Relaxed structures: Pnma YF3(010) on Cmce KO(010)

3 cells of YF3(010) on 2 of KO(010), with [100] along [100]; the film is strained by +4.6% and −1.3% in the plane and −1.2% along its normal. The learned potential PET-MAD placed the film on the substrate, for up to three pairs of terminations. DFT then relaxed up to 6 Å on each side of the interface, with the rest of the substrate held and the rest of the film rigid, and the same atoms of each slab alone.

The interface (108 F, 48 K, 48 O and 36 Y atoms), relaxed in r2SCAN+rVV10:
240
Lattice="0 6.6636 0 -12.847 0 0 0 0 53.76" pbc="T T F"
K -8.032 1.672 6.529
K -1.608 1.672 6.529
K -8.037 5.008 6.529
K -1.614 5.008 6.529
O -12.541 0.004 6.89
O -6.117 0.004 6.89
O -9.946 3.335 6.886
O -3.523 3.335 6.886
O -9.1 3.333 8.148
O -2.677 3.333 8.148
O -6.961 0.002 8.151
O -0.538 0.002 8.151
K -11.244 1.67 8.488
K -4.82 1.67 8.488
K -11.241 5.006 8.487
K -4.818 5.006 8.487
K -8.035 1.672 9.902
K -1.612 1.672 9.902
K -8.028 5.002 9.902
K -1.605 5.002 9.902
O -10.08 0 10.311
O -3.657 0 10.311
O -12.404 3.333 10.31
O -5.981 3.333 10.31
O -9.192 0 11.533
O -2.768 0 11.533
O -6.867 3.332 11.533
O -0.443 3.332 11.533
K -11.241 1.666 12.02
K -4.818 1.666 12.02
K -11.241 4.998 12.02
K -4.818 4.998 12.02
K -8.029 1.666 13.275
K -1.606 1.666 13.275
K -8.029 4.998 13.275
K -1.606 4.998 13.275
O -12.404 0 13.762
O -5.98 0 13.762
O -10.079 3.332 13.762
O -3.655 3.332 13.762
O -6.867 0 14.989
O -0.443 0 14.989
O -9.192 3.332 14.989
O -2.768 3.332 14.989
K -11.241 1.666 15.476
K -4.818 1.666 15.476
K -11.241 4.998 15.476
K -4.818 4.998 15.476
K -8.029 1.666 16.73
K -1.606 1.666 16.73
K -8.029 4.998 16.73
K -1.606 4.998 16.73
O -10.079 0 17.217
O -3.655 0 17.217
O -12.404 3.332 17.217
O -5.98 3.332 17.217
O -9.192 0 18.444
O -2.768 0 18.444
O -6.867 3.332 18.444
O -0.443 3.332 18.444
K -11.241 1.666 18.931
K -4.818 1.666 18.931
K -11.241 4.998 18.931
K -4.818 4.998 18.931
K -8.029 1.666 20.186
K -1.606 1.666 20.186
K -8.029 4.998 20.186
K -1.606 4.998 20.186
O -12.404 0 20.673
O -5.98 0 20.673
O -10.079 3.332 20.673
O -3.655 3.332 20.673
O -9.219 3.344 21.91
O -2.752 3.326 21.886
O -6.861 6.635 21.88
O -0.434 6.635 21.91
K -4.746 1.599 22.299
K -4.87 4.943 22.306
K -11.382 1.797 22.377
K -11.156 5.083 22.371
K -7.944 1.587 23.541
K -1.669 4.964 23.64
K -8.012 4.997 23.733
O -10.173 0.304 23.925
K -1.663 1.669 23.939
O -5.898 3.205 23.972
O -3.681 6.57 23.995
O -12.422 3.41 24.722
O -6.8 3.237 25.178
O -9.398 6.624 25.167
O -2.849 6.522 25.252
K -11.861 5.896 25.547
K -10.08 2.395 25.594
K -5.156 1.343 25.658
K -4.67 4.73 25.691
O -12.56 3.426 26.191
F -11.686 1.134 27.345
F -7.343 1.359 27.468
F -3.279 1.515 27.461
F -2.444 4.606 27.451
F -10.544 4.796 27.48
F -6.573 4.883 27.48
Y -12.091 3.274 28.224
F -9.711 2.383 28.38
F -0.031 5.641 28.418
F -5.471 2.518 28.621
F -4.303 5.868 28.558
Y -2.095 6.588 28.603
F -1.251 2.221 28.674
Y -7.675 3.311 28.662
Y -10.564 6.589 28.77
Y -3.344 3.204 28.858
F -8.472 5.706 28.85
Y -6.395 6.607 28.852
F -11.796 1.455 29.888
F -3.294 1.276 30.028
F -7.566 1.454 30.011
F -6.415 4.647 30.03
F -10.846 4.736 29.986
F -2.239 4.782 29.985
F -1.112 0.192 30.717
F -9.746 0.251 30.839
F -8.615 3.55 30.754
F -0.093 3.552 30.779
F -5.479 0.209 30.855
F -4.269 3.506 30.857
Y -12.677 1.641 32
Y -8.422 1.625 32.107
Y -4.11 1.579 32.123
F -10.578 2.615 32.103
F -6.299 2.601 32.113
F -2.029 2.577 32.079
Y -9.941 4.928 32.053
Y -5.624 4.917 32.118
Y -1.307 4.953 32.073
F -7.735 5.927 32.064
F -3.455 5.924 32.102
F -12.012 5.957 32.093
F -9.757 0.233 33.335
F -5.475 0.233 33.335
F -1.192 0.233 33.335
F -12.835 3.564 33.338
F -8.553 3.564 33.338
F -4.27 3.564 33.338
F -11.9 1.377 34.197
F -7.618 1.377 34.197
F -3.335 1.377 34.197
F -10.692 4.711 34.197
F -6.409 4.711 34.197
F -2.127 4.711 34.197
Y -10.518 0.013 35.454
Y -6.235 0.013 35.454
Y -1.953 0.013 35.454
F -9.886 2.341 35.455
F -5.603 2.341 35.455
F -1.321 2.341 35.455
Y -12.072 3.342 35.454
Y -7.79 3.342 35.454
Y -3.507 3.342 35.454
F -12.705 5.674 35.454
F -8.423 5.674 35.454
F -4.141 5.674 35.454
F -11.9 1.377 36.71
F -7.618 1.377 36.71
F -3.335 1.377 36.71
F -10.692 4.71 36.712
F -6.41 4.71 36.712
F -2.127 4.71 36.712
F -9.759 0.233 37.572
F -5.476 0.233 37.572
F -1.194 0.233 37.572
F -12.831 3.565 37.573
F -8.549 3.565 37.573
F -4.267 3.565 37.573
Y -12.66 1.6 38.829
Y -8.377 1.6 38.829
Y -4.095 1.6 38.829
F -10.565 2.601 38.828
F -6.283 2.601 38.828
F -2 2.601 38.828
Y -9.931 4.932 38.828
Y -5.648 4.932 38.828
Y -1.366 4.932 38.828
F -12.026 5.933 38.828
F -7.744 5.933 38.828
F -3.462 5.933 38.828
F -9.757 0.233 40.084
F -5.475 0.233 40.084
F -1.192 0.233 40.084
F -12.835 3.564 40.087
F -8.553 3.564 40.087
F -4.27 3.564 40.087
F -11.9 1.377 40.947
F -7.618 1.377 40.947
F -3.335 1.377 40.947
F -10.692 4.711 40.946
F -6.409 4.711 40.946
F -2.127 4.711 40.946
Y -10.541 0.013 42.21
Y -6.258 0.013 42.21
Y -1.976 0.013 42.21
F -9.88 2.341 42.197
F -5.598 2.341 42.197
F -1.315 2.341 42.197
Y -12.054 3.344 42.21
Y -7.772 3.344 42.21
Y -3.49 3.344 42.21
F -12.711 5.674 42.197
F -8.428 5.674 42.197
F -4.146 5.674 42.197
F -11.884 1.402 43.488
F -7.602 1.402 43.488
F -3.32 1.402 43.488
F -10.706 4.732 43.488
F -6.423 4.732 43.488
F -2.141 4.732 43.488
F -9.695 0.23 44.301
F -5.413 0.23 44.301
F -1.131 0.23 44.301
F -8.61 3.564 44.303
F -4.328 3.564 44.303
F -0.046 3.564 44.303
Y -12.769 1.659 45.604
Y -8.487 1.659 45.604
Y -4.205 1.659 45.604
F -10.672 2.549 45.646
F -6.39 2.549 45.646
F -2.108 2.549 45.646
Y -9.821 4.992 45.603
Y -5.539 4.992 45.603
Y -1.256 4.992 45.603
F -11.916 5.886 45.643
F -7.634 5.886 45.643
F -3.352 5.886 45.643
F -9.606 0.194 46.86
F -5.323 0.194 46.86
F -1.041 0.194 46.86
F -8.702 3.526 46.861
F -4.42 3.526 46.861
F -0.138 3.526 46.861

The strained slab of Pnma YF3(010) alone (108 F and 36 Y atoms), relaxed in r2SCAN+rVV10:
144
Lattice="0 6.6636 0 -12.847 0 0 0 0 33.6" pbc="T T F"
F -11.69 1.355 7.11
F -7.411 1.356 7.111
F -3.127 1.357 7.11
F -10.804 4.687 7.11
F -6.52 4.689 7.111
F -2.239 4.688 7.111
F -9.72 2.344 8.315
F -5.438 2.341 8.315
F -1.155 2.341 8.314
F -12.775 5.675 8.316
F -8.492 5.67 8.315
F -4.21 5.676 8.315
Y -11.904 3.212 8.355
Y -7.622 3.215 8.355
Y -3.34 3.213 8.355
Y -10.591 6.544 8.355
Y -6.308 6.546 8.355
Y -2.026 6.545 8.355
F -11.784 1.319 9.658
F -7.503 1.32 9.658
F -3.221 1.32 9.657
F -10.711 4.651 9.658
F -6.427 4.652 9.658
F -2.145 4.651 9.657
F -9.69 0.152 10.455
F -5.409 0.154 10.456
F -1.125 0.152 10.455
F -12.803 3.484 10.457
F -8.52 3.486 10.457
F -4.239 3.485 10.456
Y -12.64 1.547 11.74
Y -8.358 1.547 11.74
Y -4.075 1.547 11.74
F -6.243 2.545 11.75
Y -9.854 4.879 11.741
Y -5.572 4.879 11.741
Y -1.29 4.879 11.741
F -11.97 5.876 11.748
F -7.687 5.877 11.749
F -3.405 5.877 11.749
F -10.525 2.545 11.75
F -1.96 2.545 11.751
F -9.709 0.175 12.994
F -5.426 0.175 12.994
F -1.144 0.175 12.994
F -12.786 3.506 12.997
F -8.504 3.506 12.997
F -4.222 3.506 12.997
F -11.852 1.319 13.857
F -7.569 1.319 13.857
F -3.287 1.319 13.857
F -10.643 4.653 13.856
F -6.361 4.653 13.856
F -2.079 4.653 13.856
F -9.837 2.282 15.114
F -5.555 2.282 15.114
F -1.273 2.282 15.114
Y -12.024 3.283 15.113
Y -7.741 3.283 15.113
Y -3.459 3.283 15.113
F -12.657 5.615 15.113
F -8.375 5.615 15.113
F -4.092 5.615 15.113
Y -10.469 6.618 15.113
Y -6.187 6.618 15.113
Y -1.904 6.618 15.113
F -11.852 1.319 16.369
F -7.569 1.319 16.369
F -3.287 1.319 16.369
F -10.644 4.652 16.371
F -6.361 4.652 16.371
F -2.079 4.652 16.371
F -9.71 0.175 17.231
F -5.428 0.175 17.231
F -1.146 0.175 17.231
F -12.783 3.507 17.232
F -8.501 3.507 17.232
F -4.218 3.507 17.232
Y -12.611 1.541 18.488
Y -8.329 1.541 18.488
Y -4.047 1.541 18.488
F -10.517 2.543 18.487
F -6.234 2.543 18.487
F -1.952 2.543 18.487
Y -9.882 4.874 18.488
Y -5.6 4.874 18.488
Y -1.318 4.874 18.488
F -11.978 5.875 18.487
F -7.696 5.875 18.487
F -3.413 5.875 18.487
F -9.709 0.175 19.743
F -5.426 0.175 19.743
F -1.144 0.175 19.743
F -12.786 3.506 19.746
F -8.504 3.506 19.746
F -4.222 3.506 19.746
F -11.852 1.319 20.606
F -7.569 1.319 20.606
F -3.287 1.319 20.606
F -10.643 4.653 20.605
F -6.361 4.653 20.605
F -2.079 4.653 20.605
F -9.831 2.283 21.857
F -5.549 2.283 21.857
F -1.267 2.283 21.857
Y -12.006 3.285 21.869
Y -7.723 3.285 21.869
Y -3.441 3.285 21.869
F -12.662 5.616 21.857
F -8.38 5.616 21.857
F -4.098 5.616 21.857
Y -10.492 6.618 21.869
Y -6.21 6.618 21.869
Y -1.928 6.618 21.869
F -11.836 1.344 23.147
F -7.553 1.344 23.147
F -3.271 1.344 23.147
F -10.657 4.674 23.147
F -6.375 4.674 23.147
F -2.093 4.674 23.147
F -9.647 0.172 23.961
F -5.365 0.172 23.961
F -1.083 0.172 23.961
F -12.844 3.506 23.962
F -8.562 3.506 23.962
F -4.28 3.506 23.962
Y -12.721 1.601 25.264
Y -8.438 1.601 25.264
Y -4.156 1.601 25.264
F -10.624 2.49 25.305
F -6.341 2.49 25.305
F -2.059 2.49 25.305
Y -9.773 4.934 25.262
Y -5.49 4.934 25.262
Y -1.208 4.934 25.262
F -11.868 5.828 25.302
F -7.586 5.828 25.302
F -3.303 5.828 25.302
F -9.557 0.135 26.52
F -5.275 0.135 26.52
F -0.993 0.135 26.52
F -8.654 3.468 26.52
F -4.372 3.468 26.52
F -0.089 3.468 26.52
